Relaxed surfaces of Y6TaO12 (R-3)

Miller indices refer to the conventional cell with roughly a = 9.9 Å, c = 9.4 Å. A slab's termination, or an adsorbate's site, needn't be the most stable one. Unless it was free, the lattice is the bulk crystal's, which may come from another functional.

A (21-34) slab (72 O, 6 Ta and 36 Y atoms, net moment 3.8 μB), relaxed in r2SCAN:
114
Lattice="6.444 0 0 -1.9672 21.1994 0 0 0 25.3888" pbc="T T F"
O 4.606 16.708 7.174
O 5.381 4.183 7.704
O 3.55 6.519 7.736
O 2.893 2.139 7.83
O 1.564 10.053 7.856
O 1.181 14.243 7.863
Y 3.37 18.61 7.885
O 3.552 20.715 7.946
Y 3.342 8.757 8.045
O 5.217 12.645 8.005
O 3.578 16.164 7.971
Y 0.972 12.083 8.127
O 1.32 18.883 8.057
Y 3.39 0.05 8.246
Y 1.181 3.499 8.182
Y -0.805 14.895 8.228
Ta 5.318 6.029 8.34
O 5.613 7.962 8.349
O 0.823 5.722 8.555
O 4.329 10.186 9.438
Y 4.386 3.042 9.491
O 2.623 12.576 9.498
O 0.1 2.356 9.591
Y 2.331 14.919 9.679
O 0.277 16.154 9.67
O 2.296 8.22 9.784
Y 0.304 9.283 9.803
Ta 4.496 12.114 9.803
O 4.237 18.654 9.823
O 0.033 20.563 9.784
Y 0.101 18.358 9.866
Y 6.41 0.126 10.047
O 2.387 3.832 9.985
O 4.713 5.575 10.033
O 4.273 0.89 10.056
Y 2.403 6.056 10.139
O 0.021 11.63 10.125
O 4.695 14.128 10.117
O 3.283 16.341 11.276
O 1.628 18.745 11.412
O 5.637 8.379 11.501
Y 3.526 9.17 11.53
O 1.3 14.263 11.464
Y 0.926 3.192 11.663
O 0.977 5.43 11.745
O 3.904 11.695 11.655
Y -0.658 15.46 11.687
Y 1.247 21.093 11.723
O 1.274 1.055 11.799
O 5.027 3.49 11.77
O 1.469 9.859 11.82
Ta 3.567 18.268 11.78
Y 1.523 12.078 11.876
O -0.964 17.781 12.03
O 3.773 20.226 11.996
O 3.304 6.963 12.061
Y 5.419 6.206 12.173
Y 2.571 15.171 13.166
O 4.29 1.129 13.323
O 2.527 3.591 13.335
O 4.69 14.417 13.255
Y 0.015 9.288 13.481
O 0.087 11.522 13.518
Y 0.286 0.342 13.645
Ta 4.457 3.133 13.58
Y 2.18 5.926 13.631
O 0.573 15.957 13.568
O 2.992 17.891 13.578
O 0.276 20.352 13.582
O 4.111 9.696 13.683
Y 0.638 18.203 13.706
O 0.227 7.126 13.823
Y 4.465 12.184 13.832
O 2.352 13.008 13.823
O -0.069 2.662 13.989
O 4.697 5.04 14.038
Y 3.55 0.11 15.242
O 3.258 7.259 15.186
O 1.53 9.738 15.221
Y -0.851 15.315 15.186
O 3.279 15.801 15.292
O 3.716 20.537 15.343
O -0.829 17.549 15.357
O 3.789 2.623 15.484
Y 1.264 12.068 15.543
O -0.739 13.148 15.547
O 1.532 0.842 15.628
Y 1.493 3.078 15.615
O 1.183 5.259 15.551
Ta 3.494 9.21 15.563
Y 5.64 6.433 15.707
O 1.467 19.051 15.772
O 5.376 8.794 15.856
O 3.647 11.198 15.89
Y 3.628 18.362 15.876
O 0.731 15.654 16.761
O 2.376 13.419 17.01
Ta 2.673 15.357 16.987
Y 0.169 0.126 17.137
Y 2.38 6.281 17.098
O 4.416 5.268 17.193
Y 0.614 9.241 17.224
Y 0.375 17.882 17.158
O 0.058 2.435 17.316
O 2.814 8.715 17.335
Y 4.66 12.584 17.279
O 4.463 0.781 17.493
Y 4.453 3.099 17.457
O 0.422 7.11 17.496
O 0.009 11.3 17.468
O -1.325 19.246 17.528
O 4.448 14.838 17.571
O 2.627 17.191 17.634
O 2.417 4.011 17.718
